Relaxed structures from a DFT study of NMe3 adsorbed on bare α-MoO3(010)

They can include metastable forms and reference structures, such as a clean host or a free molecule. Learned potentials proposed many of the starting structures, and made any amorphous part.

A slab (C3H9Mo18NO54), relaxed in r2SCAN+rVV10 with the first 27 atoms held:
85
Lattice="11.0355 0 0 0 11.7096 0 0 0 27" pbc="T T F"
O 2.753 3.767 5
O 6.432 3.767 5
O 10.111 3.767 5
O 2.753 7.671 5
O 6.432 7.671 5
O 10.111 7.671 5
O 2.753 11.574 5
O 6.432 11.574 5
O 10.111 11.574 5
Mo 2.754 3.602 6.657
Mo 6.432 3.602 6.657
Mo 10.111 3.602 6.657
Mo 2.754 7.505 6.657
Mo 6.432 7.505 6.657
Mo 10.111 7.505 6.657
Mo 2.754 11.409 6.657
Mo 6.432 11.409 6.657
Mo 10.111 11.409 6.657
O 2.754 1.868 6.876
O 6.432 1.868 6.876
O 10.111 1.868 6.876
O 2.754 5.771 6.876
O 6.432 5.771 6.876
O 10.111 5.771 6.876
O 2.754 9.674 6.876
O 6.432 9.674 6.876
O 10.111 9.674 6.876
O 0.915 3.897 7.197
O 4.594 3.898 7.195
O 8.272 3.897 7.197
O 0.915 7.801 7.194
O 4.593 7.801 7.194
O 8.271 7.8 7.193
O 0.913 11.706 7.2
O 4.591 11.705 7.189
O 8.274 11.707 7.197
O 2.755 0.002 9.027
O 10.109 0 9.044
O 2.755 3.902 9.026
O 6.436 3.905 9.033
O 10.112 3.902 9.028
O 2.753 7.806 9.029
O 6.432 7.802 9.028
O 10.111 7.805 9.024
O 6.428 11.707 9.002
O 4.595 2.025 9.343
O 0.914 5.925 9.347
O 8.27 5.924 9.345
O 0.914 9.83 9.348
O 4.595 9.829 9.345
O 8.267 9.826 9.335
O 0.913 2.02 9.357
O 8.265 2.028 9.369
O 4.592 5.924 9.353
Mo 0.915 0.277 9.569
Mo 4.595 0.283 9.56
Mo 8.263 0.282 9.558
Mo 0.919 4.184 9.564
Mo 4.596 4.183 9.568
Mo 8.276 4.185 9.569
Mo 0.914 8.088 9.566
Mo 4.593 8.089 9.568
Mo 8.272 8.088 9.563
O 0.942 0.115 11.233
O 4.611 0.125 11.222
O 8.196 0.091 11.217
O 0.928 4.029 11.228
O 4.595 4.02 11.229
O 8.295 4.04 11.235
O 0.909 7.931 11.227
O 4.593 7.934 11.228
O 8.283 7.936 11.226
H 0.355 1.934 13.094
H 10.159 3.212 13.088
H 7.881 2.662 13.339
N 9.441 1.289 13.432
H 10.743 11.378 13.414
H 7.391 0.967 13.549
C 10.473 2.285 13.566
H 9.026 10.971 13.621
C 8.126 1.72 13.831
C 9.809 11.682 13.885
H 10.693 2.502 14.627
H 8.065 1.873 14.923
H 9.947 11.655 14.98

A slab (C3H9Mo18NO54), relaxed in r2SCAN+rVV10 with the first 27 atoms held:
85
Lattice="11.0355 0 0 0 11.7096 0 0 0 27" pbc="T T F"
O 2.753 3.767 5
O 6.432 3.767 5
O 10.111 3.767 5
O 2.753 7.671 5
O 6.432 7.671 5
O 10.111 7.671 5
O 2.753 11.574 5
O 6.432 11.574 5
O 10.111 11.574 5
Mo 2.754 3.602 6.657
Mo 6.432 3.602 6.657
Mo 10.111 3.602 6.657
Mo 2.754 7.505 6.657
Mo 6.432 7.505 6.657
Mo 10.111 7.505 6.657
Mo 2.754 11.409 6.657
Mo 6.432 11.409 6.657
Mo 10.111 11.409 6.657
O 2.754 1.868 6.876
O 6.432 1.868 6.876
O 10.111 1.868 6.876
O 2.754 5.771 6.876
O 6.432 5.771 6.876
O 10.111 5.771 6.876
O 2.754 9.674 6.876
O 6.432 9.674 6.876
O 10.111 9.674 6.876
O 0.913 3.898 7.193
O 4.595 3.898 7.192
O 8.273 3.897 7.199
O 0.915 7.803 7.193
O 4.593 7.801 7.195
O 8.271 7.801 7.194
O 0.914 11.706 7.198
O 4.592 11.704 7.194
O 8.271 11.705 7.197
O 2.749 0 9.031
O 10.11 -0.001 9.029
O 2.756 3.9 9.009
O 6.434 3.903 9.028
O 10.113 3.896 9.04
O 2.752 7.806 9.028
O 6.433 7.805 9.029
O 10.111 7.808 9.023
O 6.431 11.708 9.026
O 4.592 2.019 9.344
O 0.904 5.933 9.337
O 4.593 5.924 9.348
O 8.277 5.924 9.345
O 8.272 9.828 9.347
O 0.914 2.023 9.355
O 8.272 2.02 9.36
O 0.911 9.831 9.351
O 4.592 9.827 9.352
Mo 0.911 0.284 9.567
Mo 4.59 0.278 9.568
Mo 8.267 0.278 9.566
Mo 0.924 4.195 9.556
Mo 4.593 4.181 9.563
Mo 8.273 4.184 9.567
Mo 0.915 8.091 9.566
Mo 4.593 8.084 9.569
Mo 8.273 8.087 9.565
O 0.902 0.119 11.231
O 4.59 0.128 11.23
O 8.257 0.108 11.228
O 0.988 4.045 11.22
O 4.58 4.017 11.224
O 8.248 4.032 11.232
O 0.912 7.925 11.227
O 4.593 7.925 11.229
O 8.279 7.924 11.226
H 10.056 0.944 13.106
H 8.812 2.212 13.121
H 1.296 1.519 13.325
N 10.757 2.873 13.45
H 1.769 3.217 13.545
H 9.437 4.479 13.457
C 9.736 1.867 13.588
H 0.117 4.906 13.628
C 1.046 2.453 13.829
C 10.384 4.186 13.909
H 9.522 1.645 14.648
H 1.123 2.289 14.918
H 10.266 4.213 15.007

A slab (C3H9Mo18NO54), relaxed in r2SCAN+rVV10 with the first 27 atoms held:
85
Lattice="11.0355 0 0 0 11.7096 0 0 0 27" pbc="T T F"
O 2.753 3.767 5
O 6.432 3.767 5
O 10.111 3.767 5
O 2.753 7.671 5
O 6.432 7.671 5
O 10.111 7.671 5
O 2.753 11.574 5
O 6.432 11.574 5
O 10.111 11.574 5
Mo 2.754 3.602 6.657
Mo 6.432 3.602 6.657
Mo 10.111 3.602 6.657
Mo 2.754 7.505 6.657
Mo 6.432 7.505 6.657
Mo 10.111 7.505 6.657
Mo 2.754 11.409 6.657
Mo 6.432 11.409 6.657
Mo 10.111 11.409 6.657
O 2.754 1.868 6.876
O 6.432 1.868 6.876
O 10.111 1.868 6.876
O 2.754 5.771 6.876
O 6.432 5.771 6.876
O 10.111 5.771 6.876
O 2.754 9.674 6.876
O 6.432 9.674 6.876
O 10.111 9.674 6.876
O 0.915 3.9 7.193
O 4.593 3.898 7.195
O 8.271 3.898 7.194
O 0.914 7.802 7.198
O 4.592 7.8 7.195
O 8.271 7.801 7.197
O 0.913 11.706 7.193
O 4.595 11.705 7.192
O 8.273 11.704 7.199
O 6.435 0 9.027
O 2.752 3.903 9.029
O 6.433 3.902 9.029
O 10.111 3.906 9.023
O 2.749 7.806 9.032
O 6.431 7.805 9.026
O 10.11 7.806 9.029
O 2.756 11.707 9.008
O 10.113 11.703 9.039
O 0.904 2.031 9.338
O 4.593 2.022 9.348
O 8.277 2.021 9.344
O 8.271 5.925 9.347
O 4.592 9.826 9.343
O 0.911 5.929 9.352
O 4.592 5.924 9.352
O 0.914 9.83 9.351
O 8.272 9.827 9.36
Mo 0.923 0.292 9.555
Mo 4.593 0.278 9.562
Mo 8.273 0.282 9.566
Mo 0.915 4.188 9.566
Mo 4.593 4.181 9.569
Mo 8.273 4.184 9.565
Mo 0.911 8.092 9.566
Mo 4.59 8.086 9.568
Mo 8.267 8.085 9.566
O 0.988 0.139 11.219
O 4.58 0.114 11.223
O 8.246 0.13 11.231
O 0.912 4.022 11.227
O 4.593 4.022 11.23
O 8.279 4.021 11.226
O 0.901 7.931 11.231
O 4.59 7.936 11.23
O 8.257 7.915 11.228
H 10.022 8.774 13.105
H 8.786 10.049 13.108
H 1.263 9.335 13.341
H 9.423 0.606 13.429
N 10.733 10.7 13.442
H 1.747 11.031 13.55
H 0.105 1.022 13.612
C 9.705 9.702 13.58
C 1.016 10.275 13.835
C 10.365 0.309 13.89
H 9.486 9.486 14.641
H 1.084 10.122 14.926
H 10.239 0.343 14.987

A slab (C3H9Mo18NO54), relaxed in r2SCAN+rVV10 with the first 27 atoms held:
85
Lattice="11.0355 0 0 0 11.7096 0 0 0 27" pbc="T T F"
O 2.753 3.767 5
O 6.432 3.767 5
O 10.111 3.767 5
O 2.753 7.671 5
O 6.432 7.671 5
O 10.111 7.671 5
O 2.753 11.574 5
O 6.432 11.574 5
O 10.111 11.574 5
Mo 2.754 3.602 6.657
Mo 6.432 3.602 6.657
Mo 10.111 3.602 6.657
Mo 2.754 7.505 6.657
Mo 6.432 7.505 6.657
Mo 10.111 7.505 6.657
Mo 2.754 11.409 6.657
Mo 6.432 11.409 6.657
Mo 10.111 11.409 6.657
O 2.754 1.868 6.876
O 6.432 1.868 6.876
O 10.111 1.868 6.876
O 2.754 5.771 6.876
O 6.432 5.771 6.876
O 10.111 5.771 6.876
O 2.754 9.674 6.876
O 6.432 9.674 6.876
O 10.111 9.674 6.876
O 0.914 3.896 7.198
O 4.592 3.897 7.194
O 8.272 3.897 7.198
O 0.915 7.801 7.193
O 4.593 7.8 7.194
O 8.271 7.801 7.194
O 0.914 11.705 7.198
O 4.593 11.704 7.193
O 8.272 11.705 7.196
O 2.754 0.001 9.026
O 6.433 -0.001 9.024
O 10.11 0.001 9.032
O 2.752 3.902 9.033
O 6.434 3.902 9.019
O 10.11 3.901 9.029
O 2.753 7.805 9.027
O 6.433 7.807 9.027
O 10.11 7.807 9.022
O 4.594 2.022 9.345
O 0.912 5.924 9.342
O 8.273 5.925 9.339
O 0.914 9.827 9.345
O 0.911 2.02 9.365
O 8.272 2.02 9.354
O 4.595 5.924 9.351
O 4.593 9.829 9.351
O 8.272 9.83 9.352
Mo 0.916 0.275 9.567
Mo 4.594 0.279 9.567
Mo 8.269 0.277 9.567
Mo 0.915 4.184 9.568
Mo 4.594 4.181 9.567
Mo 8.269 4.186 9.553
Mo 0.914 8.086 9.564
Mo 4.593 8.086 9.568
Mo 8.272 8.088 9.564
O 0.924 0.104 11.228
O 4.597 0.128 11.229
O 8.258 0.119 11.231
O 0.911 4.039 11.234
O 4.606 4.02 11.228
O 8.255 4.029 11.22
O 0.908 7.925 11.225
O 4.594 7.927 11.229
O 8.277 7.92 11.224
H 10.046 2.141 12.098
C 10.315 1.856 13.132
H 10.117 0.79 13.244
H 0.345 2.045 13.258
H 7.621 2.609 13.252
H 9.564 4.549 13.27
N 9.559 2.604 14.098
C 8.154 2.283 14.159
C 9.881 4.007 14.175
H 8.028 1.205 14.254
H 10.959 4.131 14.281
H 7.7 2.777 15.018
H 9.379 4.455 15.033

A slab (C3H9Mo18NO54), relaxed in r2SCAN+rVV10 with the first 27 atoms held:
85
Lattice="11.0355 0 0 0 11.7096 0 0 0 27" pbc="T T F"
O 2.753 3.767 5
O 6.432 3.767 5
O 10.111 3.767 5
O 2.753 7.671 5
O 6.432 7.671 5
O 10.111 7.671 5
O 2.753 11.574 5
O 6.432 11.574 5
O 10.111 11.574 5
Mo 2.754 3.602 6.657
Mo 6.432 3.602 6.657
Mo 10.111 3.602 6.657
Mo 2.754 7.505 6.657
Mo 6.432 7.505 6.657
Mo 10.111 7.505 6.657
Mo 2.754 11.409 6.657
Mo 6.432 11.409 6.657
Mo 10.111 11.409 6.657
O 2.754 1.868 6.876
O 6.432 1.868 6.876
O 10.111 1.868 6.876
O 2.754 5.771 6.876
O 6.432 5.771 6.876
O 10.111 5.771 6.876
O 2.754 9.674 6.876
O 6.432 9.674 6.876
O 10.111 9.674 6.876
O 0.898 3.871 7.147
O 0.913 0.008 7.228
O 4.6 3.906 7.17
O 8.286 3.905 7.236
O 0.914 7.802 7.202
O 4.59 7.805 7.196
O 8.265 7.814 7.183
O 4.594 11.698 7.191
O 8.277 11.702 7.209
O 6.42 3.904 8.927
O 2.746 0.018 9.002
O 2.786 3.862 8.96
O 2.739 7.749 9.028
O 6.418 7.845 9.04
O 10.097 7.826 8.993
O 6.429 11.669 9.04
O 10.143 0.061 9.06
O 0.751 5.847 9.239
O 4.609 2.002 9.302
O 8.227 2.018 9.346
O 10.1 3.917 9.324
O 8.262 5.991 9.288
O 0.925 9.809 9.329
O 4.538 9.825 9.342
O 8.296 9.844 9.343
O 4.606 5.943 9.358
Mo 4.649 4.198 9.517
Mo 8.307 4.25 9.534
Mo 0.899 8.083 9.522
Mo 0.941 0.332 9.578
Mo 4.597 0.281 9.556
Mo 8.268 0.291 9.564
O 0.993 2.093 9.633
Mo 4.573 8.086 9.573
Mo 8.266 8.101 9.556
Mo 1.158 4.297 9.925
H 9.657 2.469 11.123
O 4.563 0.146 11.221
O 8.281 0.132 11.228
O 4.72 3.95 11.168
O 7.988 4.115 11.178
O 2.107 4.929 11.155
O 0.875 7.851 11.181
O 4.572 7.941 11.234
O 8.299 7.929 11.217
O 1 11.662 11.208
C 10.254 2.442 12.02
N 0.227 3.527 12.018
H 9.876 5.138 11.989
H 10.76 1.486 12.088
H 1.854 2.233 12.403
C 10.696 4.771 12.601
H 0.437 5.527 12.674
H 9.596 2.552 12.884
C 1.343 3.068 12.884
H 2.046 3.873 13.064
H 10.305 4.553 13.599
H 0.924 2.725 13.834

A slab (C3H9Mo18NO54), relaxed in r2SCAN+rVV10 with the first 27 atoms held:
85
Lattice="11.0355 0 0 0 11.7096 0 0 0 27" pbc="T T F"
O 2.753 3.767 5
O 6.432 3.767 5
O 10.111 3.767 5
O 2.753 7.671 5
O 6.432 7.671 5
O 10.111 7.671 5
O 2.753 11.574 5
O 6.432 11.574 5
O 10.111 11.574 5
Mo 2.754 3.602 6.657
Mo 6.432 3.602 6.657
Mo 10.111 3.602 6.657
Mo 2.754 7.505 6.657
Mo 6.432 7.505 6.657
Mo 10.111 7.505 6.657
Mo 2.754 11.409 6.657
Mo 6.432 11.409 6.657
Mo 10.111 11.409 6.657
O 2.754 1.868 6.876
O 6.432 1.868 6.876
O 10.111 1.868 6.876
O 2.754 5.771 6.876
O 6.432 5.771 6.876
O 10.111 5.771 6.876
O 2.754 9.674 6.876
O 6.432 9.674 6.876
O 10.111 9.674 6.876
O 0.914 3.896 7.198
O 4.594 3.897 7.195
O 8.272 3.896 7.2
O 0.915 7.8 7.195
O 4.593 7.8 7.194
O 8.271 7.799 7.193
O 0.913 11.704 7.201
O 4.591 11.704 7.19
O 8.274 11.706 7.198
O 2.754 0.005 9.029
O 6.43 0.002 9.004
O 10.109 0.003 9.032
O 2.754 3.905 9.026
O 6.437 3.906 9.028
O 10.111 3.906 9.024
O 2.754 7.81 9.029
O 6.432 7.806 9.027
O 10.11 7.808 9.023
O 4.596 2.019 9.346
O 8.268 9.824 9.336
O 0.911 2.014 9.361
O 8.269 2.019 9.368
O 0.914 5.92 9.356
O 4.593 5.919 9.359
O 8.27 5.92 9.358
O 0.914 9.827 9.351
O 4.595 9.827 9.352
Mo 0.914 0.266 9.567
Mo 4.595 0.272 9.564
Mo 8.265 0.269 9.552
Mo 0.918 4.175 9.565
Mo 4.596 4.173 9.57
Mo 8.275 4.176 9.565
Mo 0.914 8.079 9.569
Mo 4.593 8.08 9.57
Mo 8.272 8.081 9.565
O 0.921 0.11 11.236
O 4.614 0.124 11.229
O 8.218 0.086 11.218
O 0.918 4.017 11.231
O 4.6 4.011 11.232
O 8.29 4.018 11.235
O 0.906 7.929 11.232
O 4.594 7.929 11.233
O 8.283 7.939 11.23
H 0.235 1.867 12.9
H 10.027 3.14 12.917
H 7.797 2.576 13.242
H 10.675 11.352 13.336
C 10.401 2.256 13.429
N 9.376 1.252 13.485
H 7.336 0.885 13.553
H 8.97 10.933 13.624
C 8.042 1.675 13.804
C 9.766 11.634 13.867
H 10.722 2.553 14.442
H 7.946 1.9 14.879
H 9.965 11.578 14.95

A slab (C3H9Mo18NO54), relaxed in r2SCAN+rVV10 with the first 27 atoms held:
85
Lattice="11.0355 0 0 0 11.7096 0 0 0 27" pbc="T T F"
O 2.753 3.767 5
O 6.432 3.767 5
O 10.111 3.767 5
O 2.753 7.671 5
O 6.432 7.671 5
O 10.111 7.671 5
O 2.753 11.574 5
O 6.432 11.574 5
O 10.111 11.574 5
Mo 2.754 3.602 6.657
Mo 6.432 3.602 6.657
Mo 10.111 3.602 6.657
Mo 2.754 7.505 6.657
Mo 6.432 7.505 6.657
Mo 10.111 7.505 6.657
Mo 2.754 11.409 6.657
Mo 6.432 11.409 6.657
Mo 10.111 11.409 6.657
O 2.754 1.868 6.876
O 6.432 1.868 6.876
O 10.111 1.868 6.876
O 2.754 5.771 6.876
O 6.432 5.771 6.876
O 10.111 5.771 6.876
O 2.754 9.674 6.876
O 6.432 9.674 6.876
O 10.111 9.674 6.876
O 0.915 3.899 7.194
O 4.593 3.896 7.195
O 8.271 3.896 7.194
O 0.914 7.801 7.198
O 4.592 7.799 7.195
O 8.271 7.8 7.197
O 0.914 11.705 7.195
O 4.595 11.703 7.193
O 8.272 11.703 7.201
O 2.752 0.002 9.009
O 6.437 0.003 9.031
O 2.751 3.907 9.027
O 6.434 3.905 9.028
O 10.111 3.909 9.021
O 2.748 7.811 9.029
O 6.433 7.811 9.028
O 10.111 7.809 9.025
O 10.114 11.708 9.027
O 0.905 2.025 9.343
O 4.591 9.822 9.348
O 4.593 2.014 9.355
O 8.278 2.016 9.352
O 0.911 5.927 9.359
O 4.592 5.92 9.36
O 8.273 5.924 9.353
O 0.911 9.826 9.351
O 8.276 9.823 9.361
Mo 0.921 0.282 9.549
Mo 4.593 0.265 9.567
Mo 8.273 0.273 9.564
Mo 0.914 4.181 9.566
Mo 4.593 4.17 9.572
Mo 8.273 4.178 9.566
Mo 0.912 8.082 9.565
Mo 4.59 8.074 9.572
Mo 8.268 8.076 9.566
O 0.964 0.126 11.218
O 4.575 0.107 11.231
O 8.27 0.117 11.233
O 0.911 4.014 11.229
O 4.591 4.014 11.234
O 8.281 4.017 11.229
O 0.902 7.933 11.235
O 4.585 7.933 11.236
O 8.266 7.917 11.232
H 8.937 10.028 12.925
H 10.184 8.758 12.959
H 1.375 9.335 13.255
H 9.523 0.549 13.361
C 9.806 9.647 13.46
N 10.829 10.654 13.506
H 0.194 0.976 13.632
H 1.833 11.028 13.55
C 1.132 10.238 13.815
C 10.438 0.272 13.885
H 9.485 9.361 14.476
H 1.24 10.02 14.89
H 10.249 0.333 14.969
